Relaxed structures from a DFT study of these cases:
- perovskite SrZrO3 with 6 Ca for Sr in 8 formula units; one quasi-random cell, stress-free
- perovskite CaZrO3; stress-free

They can include metastable forms, forms that only their symmetry keeps from distorting, and reference structures, such as a clean host or a free molecule. Many lattices were held, and may come from another functional. Learned potentials proposed many of the starting structures, and made any amorphous part.

A crystal, started in the perovskite structure (Ca3SrZr4O12), loosely relaxed in PBEsol with the lattice free:
{"group": "Pm", "cell": {"a": 8.042, "b": 8.022, "c": 8.043, "beta": 91.64}, "sites": [["Ca", "1a", 0.0131, 0, 0.9707], ["Ca", "1a", 0.0227, 0, 0.4839], ["Ca", "1a", 0.5139, 0, 0.4712], ["Ca", "1a", 0.5279, 0, 0.9827], ["Ca", "1b", 0.462, 0.5, 0.0176], ["Ca", "1b", 0.9789, 0.5, 0.0356], ["O", "1a", 0.1682, 0, 0.2187], ["O", "1a", 0.2795, 0, 0.8298], ["O", "1a", 0.6688, 0, 0.7192], ["O", "1a", 0.776, 0, 0.3249], ["O", "1b", 0.217, 0.5, 0.6953], ["O", "1b", 0.3056, 0.5, 0.2751], ["O", "1b", 0.7075, 0.5, 0.183], ["O", "1b", 0.8105, 0.5, 0.7919], ["O", "2c", 0.1917, 0.3037, 0], ["O", "2c", 0.292, 0.1958, 0.5024], ["O", "2c", 0.4922, 0.1925, 0.202], ["O", "2c", 0.4967, 0.301, 0.807], ["O", "2c", 0.7017, 0.2962, 0.5017], ["O", "2c", 0.7931, 0.1878, 0.0029], ["O", "2c", 0.9939, 0.3015, 0.2907], ["O", "2c", 0.9947, 0.191, 0.7046], ["Sr", "1b", 0.4777, 0.5, 0.5283], ["Sr", "1b", 0.9678, 0.5, 0.5193], ["Zr", "2c", 0.2434, 0.2469, 0.2483], ["Zr", "2c", 0.2459, 0.2472, 0.7548], ["Zr", "2c", 0.7439, 0.2474, 0.2493], ["Zr", "2c", 0.7452, 0.2476, 0.7545]]}

A crystal, started in the perovskite structure (Ca3SrZr4O12), relaxed in PBEsol with the lattice free:
{"group": "P2_1/m", "cell": {"a": 8.035, "b": 8.023, "c": 8.049, "beta": 91.6}, "sites": [["Ca", "2e", 0.0296, 0.75, 0.9825], ["Ca", "2e", 0.4686, 0.25, 0.5169], ["Ca", "2e", 0.4819, 0.25, 0.0341], ["O", "2e", 0.1835, 0.75, 0.7323], ["O", "2e", 0.2132, 0.25, 0.18], ["O", "2e", 0.2905, 0.75, 0.3161], ["O", "2e", 0.3248, 0.25, 0.7842], ["O", "4f", 0.0011, 0.0536, 0.8005], ["O", "4f", 0.2106, 0.0478, 0.5011], ["O", "4f", 0.3056, 0.5533, 0.0032], ["O", "4f", 0.4995, 0.5622, 0.7031], ["Sr", "2e", 0.018, 0.75, 0.4747], ["Zr", "4f", 0.2526, 0.5005, 0.2485], ["Zr", "4f", 0.2535, 0.0001, 0.7543]]}

A crystal, started in the perovskite structure (Ca3SrZr4O12), relaxed in r2SCAN+rVV10 with the lattice free:
{"group": "P2_1/m", "cell": {"a": 8.055, "b": 8.041, "c": 8.066, "beta": 91.57}, "sites": [["Ca", "2e", 0.0295, 0.75, 0.9823], ["Ca", "2e", 0.469, 0.25, 0.5172], ["Ca", "2e", 0.4817, 0.25, 0.0339], ["O", "2e", 0.1847, 0.75, 0.7325], ["O", "2e", 0.2132, 0.25, 0.1808], ["O", "2e", 0.2903, 0.75, 0.3155], ["O", "2e", 0.3244, 0.25, 0.7842], ["O", "4f", 0.0013, 0.0528, 0.801], ["O", "4f", 0.2103, 0.0473, 0.5011], ["O", "4f", 0.306, 0.5526, 0.0033], ["O", "4f", 0.4995, 0.5613, 0.7026], ["Sr", "2e", 0.0179, 0.75, 0.4754], ["Zr", "4f", 0.2526, 0.5006, 0.2486], ["Zr", "4f", 0.2536, 0.0001, 0.7543]]}

A crystal, started in the perovskite structure (Ca3SrZr4O12), relaxed in LDA with the lattice free:
{"group": "P2_1/m", "cell": {"a": 7.963, "b": 7.947, "c": 7.982, "beta": 91.73}, "sites": [["Ca", "2e", 0.0315, 0.75, 0.9821], ["Ca", "2e", 0.4668, 0.25, 0.5175], ["Ca", "2e", 0.4811, 0.25, 0.0358], ["O", "2e", 0.1814, 0.75, 0.7321], ["O", "2e", 0.2125, 0.25, 0.1771], ["O", "2e", 0.2914, 0.75, 0.3184], ["O", "2e", 0.3276, 0.25, 0.7849], ["O", "4f", 0.0013, 0.055, 0.8017], ["O", "4f", 0.2102, 0.0494, 0.501], ["O", "4f", 0.3069, 0.5553, 0.0033], ["O", "4f", 0.4994, 0.5643, 0.7025], ["Sr", "2e", 0.0188, 0.75, 0.4735], ["Zr", "4f", 0.2527, 0.5005, 0.2484], ["Zr", "4f", 0.2537, 0.0002, 0.7545]]}
